Relaxed crystal structures

Bi3SCl7 (P3m1), relaxed in r2SCAN+D4:
{"group": "P3m1", "cell": {"a": 8.013, "c": 6.043}, "sites": [["Bi", "3d", 0.162, 0.838, 0], ["S", "1a", 0, 0, 0.2465], ["Cl", "1b", "1/3", "2/3", 0.721], ["Cl", "3d", 0.497, 0.503, 0.242], ["Cl", "3d", 0.838, 0.162, 0.7429]]}

BiCu2SbS4 (Pmn21), relaxed in r2SCAN+D4:
{"group": "Pmn2_1", "cell": {"a": 3.83, "b": 6.107, "c": 14.396}, "sites": [["Bi", "2a", 0, 0.9764, 0.063], ["Sb", "2a", 0, 0.4807, 0.4372], ["Cu", "2a", 0, 0.5014, 0.6753], ["Cu", "2a", 0, 0.9984, 0.8298], ["S", "2a", 0, 0.3867, 0.0989], ["S", "2a", 0, 0.8723, 0.4013], ["S", "2a", 0, 0.1292, 0.682], ["S", "2a", 0, 0.6266, 0.8243]]}

BiCu2AsS4 (Pmn21), relaxed in r2SCAN+D4:
{"group": "Pmn2_1", "cell": {"a": 3.756, "b": 5.997, "c": 14.36}, "sites": [["Bi", "2a", 0, 0.9787, 0.063], ["As", "2a", 0, 0.4957, 0.4302], ["Cu", "2a", 0, 0.5055, 0.6798], ["Cu", "2a", 0, 0.9915, 0.831], ["S", "2a", 0, 0.3949, 0.0974], ["S", "2a", 0, 0.8619, 0.3994], ["S", "2a", 0, 0.1246, 0.6835], ["S", "2a", 0, 0.6172, 0.8305]]}

BiCu2SbSe2S2 (Pmn21), relaxed in r2SCAN+D4:
{"group": "Pmn2_1", "cell": {"a": 3.945, "b": 6.252, "c": 14.575}, "sites": [["Bi", "2a", 0, 0.9769, 0.066], ["Sb", "2a", 0, 0.4789, 0.4413], ["Cu", "2a", 0, 0.4803, 0.6875], ["Cu", "2a", 0, 0.9772, 0.8251], ["Se", "2a", 0, 0.399, 0.1027], ["Se", "2a", 0, 0.8843, 0.4043], ["S", "2a", 0, 0.1192, 0.6831], ["S", "2a", 0, 0.6173, 0.83]]}

BiCu2SbS4 (P21/m), relaxed in r2SCAN+D4:
{"group": "P2_1/m", "cell": {"a": 6.11, "b": 3.832, "c": 14.413, "beta": 89.84}, "sites": [["Bi", "2e", 0.2298, 0.25, 0.0632], ["Sb", "2e", 0.7308, 0.25, 0.4363], ["Cu", "2e", 0.7529, 0.75, 0.1757], ["Cu", "2e", 0.2506, 0.75, 0.3307], ["S", "2e", 0.6386, 0.25, 0.1004], ["S", "2e", 0.1235, 0.25, 0.4024], ["S", "2e", 0.1241, 0.75, 0.1824], ["S", "2e", 0.623, 0.75, 0.3241]]}

BiCu2SbS4 (P3m1), relaxed in r2SCAN+D4:
{"group": "P3m1", "cell": {"a": 3.903, "c": 12.613}, "sites": [["Bi", "1a", 0, 0, 0.0125], ["Sb", "1a", 0, 0, 0.5133], ["Cu", "1b", "1/3", "2/3", 0.3136], ["Cu", "1b", "1/3", "2/3", 0.8073], ["S", "1b", "1/3", "2/3", 0.1343], ["S", "1c", "2/3", "1/3", 0.3695], ["S", "1b", "1/3", "2/3", 0.6276], ["S", "1c", "2/3", "1/3", 0.8618]]}

LiBiO2(OH)2 (P21/c), relaxed in r2SCAN+D4:
{"group": "P2_1/c", "cell": {"a": 6.277, "b": 4.58, "c": 5.986, "beta": 119.84}, "sites": [["Bi", "2a", 0, 0, 0], ["Li", "2b", 0.5, 0, 0], ["O", "4e", 0.1737, 0.2268, 0.3544], ["O", "4e", 0.6723, 0.2562, 0.3461], ["H", "4e", 0.7138, 0.0732, 0.4478]]}

LiBiO2(OH)2 (P21/c), relaxed in r2SCAN+D4:
{"group": "P2_1/n", "cell": {"a": 10.454, "b": 4.722, "c": 6.317, "beta": 89.18}, "sites": [["Bi", "4e", 0.8662, 0.0394, 0.1255], ["Li", "4e", 0.8681, 0.0333, 0.6235], ["O", "4e", 0.0532, 0.2178, 0.1154], ["O", "4e", 0.055, 0.1975, 0.6248], ["O", "4e", 0.1974, 0.6978, 0.1222], ["O", "4e", 0.1928, 0.6856, 0.6286], ["H", "4e", 0.0883, 0.3919, 0.6267], ["H", "4e", 0.1358, 0.5386, 0.1282]]}
